Relaxed structures: F-43m ZnS(110) on Fm-3m K2Pt(110)

2 cells of ZnS(110) on 1 of K2Pt(110), with [001] along [1-10]; the film is strained by −1.3% and −1.3% in the plane and +1.1% along its normal. The learned potential PET-MAD placed the film on the substrate, for up to three pairs of terminations. DFT then relaxed up to 6 Å on each side of the interface, with the rest of the substrate held and the rest of the film rigid, and the same atoms of each slab alone.

The interface (18 K, 9 Pt, 20 S and 20 Zn atoms), relaxed in r2SCAN+rVV10:
67
Lattice="5.2999 0 0 0 7.4952 0 0 0 53.76" pbc="T T F"
K 2.652 1.771 6.556
K 2.651 5.721 6.56
Pt 5.294 7.491 6.714
Pt 2.645 3.746 9.135
K 5.298 1.88 9.235
K 0.001 5.613 9.24
Pt 0 0 11.847
K 2.65 1.874 11.847
K 2.65 5.621 11.847
K 0 1.874 14.497
Pt 2.65 3.748 14.497
K 0 5.621 14.497
Pt 0 0 17.147
K 2.65 1.874 17.147
K 2.65 5.621 17.147
K 0 1.874 19.797
Pt 2.65 3.748 19.797
K 0 5.621 19.797
Pt 0 0 22.447
K 2.65 1.874 22.447
K 2.65 5.621 22.447
Pt 2.65 3.741 25.033
K 5.289 1.866 25.082
K 5.289 5.62 25.074
K 2.677 1.852 27.631
K 2.68 5.61 27.635
Pt 5.164 7.48 27.919
S 1.326 3.73 29.668
Zn 0.266 1.631 29.906
Zn 0.267 5.83 29.907
S 1.851 7.478 29.936
Zn 2.71 3.727 31.565
S 4.165 1.894 31.724
S 4.165 5.561 31.723
Zn 2.905 7.475 31.935
Zn 0.17 1.897 33.647
S 1.562 3.725 33.617
Zn 0.17 5.553 33.647
S 1.469 7.472 33.712
S 4.169 1.85 35.572
Zn 2.821 3.724 35.573
S 4.169 5.598 35.572
Zn 2.821 7.472 35.573
Zn 0.171 1.85 37.493
S 1.519 3.724 37.492
Zn 0.171 5.598 37.493
S 1.519 7.472 37.492
S 4.169 1.85 39.412
Zn 2.821 3.724 39.413
S 4.169 5.598 39.412
Zn 2.821 7.472 39.413
Zn 0.171 1.85 41.332
S 1.519 3.724 41.332
Zn 0.171 5.598 41.332
S 1.519 7.472 41.332
Zn 2.832 3.731 43.221
Zn 2.832 7.478 43.221
S 4.187 1.857 43.272
S 4.187 5.604 43.272
S 1.514 3.735 45.138
S 1.514 7.483 45.138
Zn 0.158 1.861 45.255
Zn 0.158 5.609 45.255
Zn 3.198 3.737 46.647
Zn 3.198 7.484 46.647
S 4.268 1.862 47.225
S 4.268 5.61 47.225

The strained slab of F-43m ZnS(110) alone (20 S and 20 Zn atoms), relaxed in r2SCAN+rVV10:
40
Lattice="5.2999 0 0 0 7.4952 0 0 0 30.72" pbc="T T F"
S 1.617 3.725 6.587
S 1.619 7.474 6.585
Zn 0.549 1.852 7.164
Zn 0.55 5.601 7.164
Zn 2.81 3.724 8.558
Zn 2.81 7.469 8.558
S 4.165 1.85 8.676
S 4.165 5.598 8.677
S 1.539 3.72 10.544
S 1.539 7.468 10.544
Zn 0.186 1.847 10.591
Zn 0.186 5.594 10.591
S 4.169 1.84 12.482
Zn 2.821 3.714 12.482
S 4.169 5.588 12.482
Zn 2.821 7.461 12.482
Zn 0.171 1.84 14.402
S 1.519 3.714 14.402
Zn 0.171 5.588 14.402
S 1.519 7.461 14.402
S 4.169 1.84 16.321
Zn 2.821 3.714 16.322
S 4.169 5.588 16.321
Zn 2.821 7.461 16.322
Zn 0.171 1.84 18.242
S 1.519 3.714 18.241
Zn 0.171 5.588 18.242
S 1.519 7.461 18.241
Zn 2.833 3.721 20.13
Zn 2.833 7.468 20.13
S 4.188 1.847 20.182
S 4.188 5.594 20.182
S 1.514 3.725 22.048
S 1.514 7.472 22.048
Zn 0.159 1.851 22.165
Zn 0.159 5.598 22.165
Zn 3.199 3.727 23.557
Zn 3.199 7.474 23.557
S 4.269 1.852 24.135
S 4.269 5.6 24.135
